Relaxed surfaces of Mg2Ti3Nb4N9 (Fm-3m)

Miller indices refer to the conventional cell with roughly a = 13.0 Å. A slab's termination, or an adsorbate's site, needn't be the most stable one. Unless it was free, the lattice is the bulk crystal's, which may come from another functional.

A (100) slab (12 Mg, 54 N, 24 Nb and 18 Ti atoms), relaxed in r2SCAN with the first 36 atoms held:
108
Lattice="9.193 0 0 0 9.193 0 0 0 25.7392" pbc="T T F"
N 0 0 11.688
N 3.108 0 11.693
N 6.085 0 11.693
Nb 1.519 1.519 11.742
Ti 4.597 1.521 11.716
Nb 7.674 1.519 11.742
N 3.046 3.046 11.698
N 6.147 3.046 11.698
N 0 3.108 11.693
Ti 1.521 4.597 11.716
Ti 7.672 4.597 11.716
N 0 6.085 11.693
N 3.046 6.147 11.698
N 6.147 6.147 11.698
Nb 1.519 7.674 11.742
Ti 4.597 7.672 11.716
Nb 7.674 7.674 11.742
Mg 4.597 4.597 11.849
Ti 0 0 13.89
Nb 3.039 0 13.89
Nb 6.154 0 13.89
N 4.597 1.496 13.89
N 1.557 1.557 13.89
N 7.636 1.557 13.89
Nb 0 3.039 13.89
Mg 3.153 3.153 13.89
Mg 6.04 3.153 13.89
N 1.496 4.597 13.89
N 4.597 4.597 13.89
N 7.697 4.597 13.89
Mg 3.153 6.04 13.89
Mg 6.04 6.04 13.89
Nb 0 6.154 13.89
N 1.557 7.636 13.89
N 7.636 7.636 13.89
N 4.597 7.697 13.89
N 0 0 7.195
Mg 1.461 1.461 7.29
Mg 7.732 1.461 7.29
N 3.07 3.07 7.262
N 6.123 3.07 7.262
N 3.07 6.123 7.262
N 6.123 6.123 7.262
Mg 1.461 7.732 7.29
Mg 7.732 7.732 7.29
N 3.171 0 7.46
N 6.022 0 7.46
N 0 3.171 7.46
Ti 4.597 4.597 7.518
N 0 6.022 7.46
Nb 4.597 1.583 7.556
Nb 1.583 4.597 7.556
Nb 7.61 4.597 7.556
Nb 4.597 7.61 7.556
Mg 0 0 9.32
N 1.533 1.533 9.535
N 7.66 1.533 9.535
Nb 3.087 3.087 9.513
Nb 6.106 3.087 9.513
Nb 3.087 6.106 9.513
Nb 6.106 6.106 9.513
N 1.533 7.66 9.535
N 7.66 7.66 9.535
Ti 2.961 0 9.596
Ti 6.232 0 9.596
N 4.597 1.466 9.599
Ti 0 2.961 9.596
N 1.466 4.597 9.599
N 7.727 4.597 9.599
Ti 0 6.232 9.596
N 4.597 7.727 9.599
N 4.597 4.597 9.657
Mg 4.597 4.597 15.904
N 0 0 16.109
N 3.112 0 16.07
N 6.081 0 16.07
Nb 1.499 1.499 16.057
Ti 4.597 1.53 16.103
Nb 7.694 1.499 16.057
N 0 3.112 16.07
N 3.067 3.067 16.087
N 6.126 3.067 16.087
Ti 1.53 4.597 16.103
Ti 7.663 4.597 16.103
N 0 6.081 16.07
N 3.067 6.126 16.087
N 6.126 6.126 16.087
Nb 1.499 7.694 16.057
Ti 4.597 7.663 16.103
Nb 7.694 7.694 16.057
Ti 3.101 0 18.068
Ti 6.092 0 18.068
Ti 0 3.101 18.068
Nb 3.073 3.073 18.105
Nb 6.12 3.073 18.105
Ti 0 6.092 18.068
Nb 3.073 6.12 18.105
Nb 6.12 6.12 18.105
N 4.597 1.495 18.286
N 1.562 1.562 18.287
N 7.631 1.562 18.287
N 1.495 4.597 18.286
N 4.597 4.597 18.342
N 7.698 4.597 18.286
N 1.562 7.631 18.287
N 7.631 7.631 18.287
N 4.597 7.698 18.286
Mg 0 0 18.376
